Relaxed surfaces of V5Al2C3 (R-3m)

Miller indices refer to the conventional cell with roughly a = 2.9 Å, c = 46.3 Å. A slab's termination, or an adsorbate's site, needn't be the most stable one. Unless it was free, the lattice is the bulk crystal's, which may come from another functional.

A (0001) slab with CO added as an adsorbate (6 Al, 10 C, 1 O and 15 V atoms), relaxed in r2SCAN with the first 21 atoms held:
32
Lattice="0 5.0207 0 -4.348 2.5103 0 0 0 27.8752" pbc="T T F"
Al 0 0 6.045
Al -1.449 2.51 6.045
Al -2.899 5.021 6.045
V -2.899 1.674 8.178
V 0 1.674 8.178
V -1.449 4.184 8.178
C -1.449 0.837 9.302
C -2.899 3.347 9.302
C 0 3.347 9.302
V 0 0 10.419
V -1.449 2.51 10.419
V -2.899 5.021 10.419
Al -2.899 1.674 12.573
Al 0 1.674 12.573
Al -1.449 4.184 12.573
V 0 0 14.731
V -1.449 2.51 14.731
V -2.899 5.021 14.731
C -1.449 0.837 15.803
C -2.899 3.347 15.803
C 0 3.347 15.803
V -0.008 1.668 17.041
V -1.458 4.18 17.04
V -2.907 6.69 16.997
C -4.34 2.519 18.28
C -1.451 2.509 18.292
C -2.887 5.023 18.28
V -1.493 0.893 19.343
V -2.872 3.282 19.342
V -4.243 5.919 19.36
C -3.101 6.577 20.687
O -2.086 2.141 21.139

A (0001) slab with CO added as an adsorbate (6 Al, 10 C, 1 O and 15 V atoms), relaxed in r2SCAN with the first 21 atoms held:
32
Lattice="0 5.0207 0 -4.348 2.5103 0 0 0 27.8752" pbc="T T F"
Al 0 0 6.045
Al -1.449 2.51 6.045
Al -2.899 5.021 6.045
V -2.899 1.674 8.178
V 0 1.674 8.178
V -1.449 4.184 8.178
C -1.449 0.837 9.302
C -2.899 3.347 9.302
C 0 3.347 9.302
V 0 0 10.419
V -1.449 2.51 10.419
V -2.899 5.021 10.419
Al -2.899 1.674 12.573
Al 0 1.674 12.573
Al -1.449 4.184 12.573
V 0 0 14.731
V -1.449 2.51 14.731
V -2.899 5.021 14.731
C -1.449 0.837 15.803
C -2.899 3.347 15.803
C 0 3.347 15.803
V 0 1.69 17.022
V -1.458 4.174 17.041
V -2.89 6.684 17.041
C 0 0.006 18.188
C -1.473 2.515 18.34
C -2.875 5.025 18.34
V -1.371 0.816 19.319
V -2.977 3.327 19.319
V 0 3.384 19.31
C 0 4.653 20.724
O 0 0.801 21.154

A (0001) slab with CO added as an adsorbate (6 Al, 10 C, 1 O and 15 V atoms), relaxed in r2SCAN with the first 21 atoms held:
32
Lattice="0 5.0207 0 -4.348 2.5103 0 0 0 27.8752" pbc="T T F"
Al 0 0 6.045
Al -1.449 2.51 6.045
Al -2.899 5.021 6.045
V -2.899 1.674 8.178
V 0 1.674 8.178
V -1.449 4.184 8.178
C -1.449 0.837 9.302
C -2.899 3.347 9.302
C 0 3.347 9.302
V 0 0 10.419
V -1.449 2.51 10.419
V -2.899 5.021 10.419
Al -2.899 1.674 12.573
Al 0 1.674 12.573
Al -1.449 4.184 12.573
V 0 0 14.731
V -1.449 2.51 14.731
V -2.899 5.021 14.731
C -1.449 0.837 15.803
C -2.899 3.347 15.803
C 0 3.347 15.803
V -2.899 1.674 17.029
V 0 1.674 17.029
V -1.449 4.184 17.029
C -1.437 2.504 18.293
C -2.899 5.035 18.293
C -0.012 5.014 18.293
V -1.449 0.838 19.296
V -2.899 3.347 19.3
V 0 3.348 19.296
C -2.899 3.338 21.246
O -2.899 3.332 22.4

A (0001) slab (6 Al, 9 C and 15 V atoms), relaxed in HSE06+D4 with the first 21 atoms held:
30
Lattice="0 5.0207 0 -4.348 2.5103 0 0 0 27.8752" pbc="T T F"
Al 0 0 6.045
Al -1.449 2.51 6.045
Al -2.899 5.021 6.045
V -2.899 1.674 8.178
V 0 1.674 8.178
V -1.449 4.184 8.178
C -1.449 0.837 9.302
C -2.899 3.347 9.302
C 0 3.347 9.302
V 0 0 10.419
V -1.449 2.51 10.419
V -2.899 5.021 10.419
Al -2.899 1.674 12.573
Al 0 1.674 12.573
Al -1.449 4.184 12.573
V 0 0 14.731
V -1.449 2.51 14.731
V -2.899 5.021 14.731
C -1.449 0.837 15.803
C -2.899 3.347 15.803
C 0 3.347 15.803
V -2.899 1.674 16.987
V 0 1.674 16.987
V -1.449 4.184 16.987
C 0 0 18.243
C -1.449 2.51 18.243
C -2.899 5.021 18.243
V -1.449 0.837 19.206
V -2.899 3.347 19.206
V 0 3.347 19.206

A (0001) slab with CO added as an adsorbate (6 Al, 10 C, 1 O and 15 V atoms), relaxed in HSE06+D4 with the first 21 atoms held:
32
Lattice="0 5.0207 0 -4.348 2.5103 0 0 0 27.8752" pbc="T T F"
Al 0 0 6.045
Al -1.449 2.51 6.045
Al -2.899 5.021 6.045
V -2.899 1.674 8.178
V 0 1.674 8.178
V -1.449 4.184 8.178
C -1.449 0.837 9.302
C -2.899 3.347 9.302
C 0 3.347 9.302
V 0 0 10.419
V -1.449 2.51 10.419
V -2.899 5.021 10.419
Al -2.899 1.674 12.573
Al 0 1.674 12.573
Al -1.449 4.184 12.573
V 0 0 14.731
V -1.449 2.51 14.731
V -2.899 5.021 14.731
C -1.449 0.837 15.803
C -2.899 3.347 15.803
C 0 3.347 15.803
V -2.915 6.685 16.936
V -0.012 1.663 17.012
V -1.464 4.179 17.012
C -4.335 2.518 18.231
C -1.449 2.51 18.232
C -2.886 5.028 18.231
V -1.497 0.9 19.266
V -2.868 3.274 19.265
V -4.224 5.929 19.306
C -3.067 6.597 20.579
O -2.064 2.155 21.047
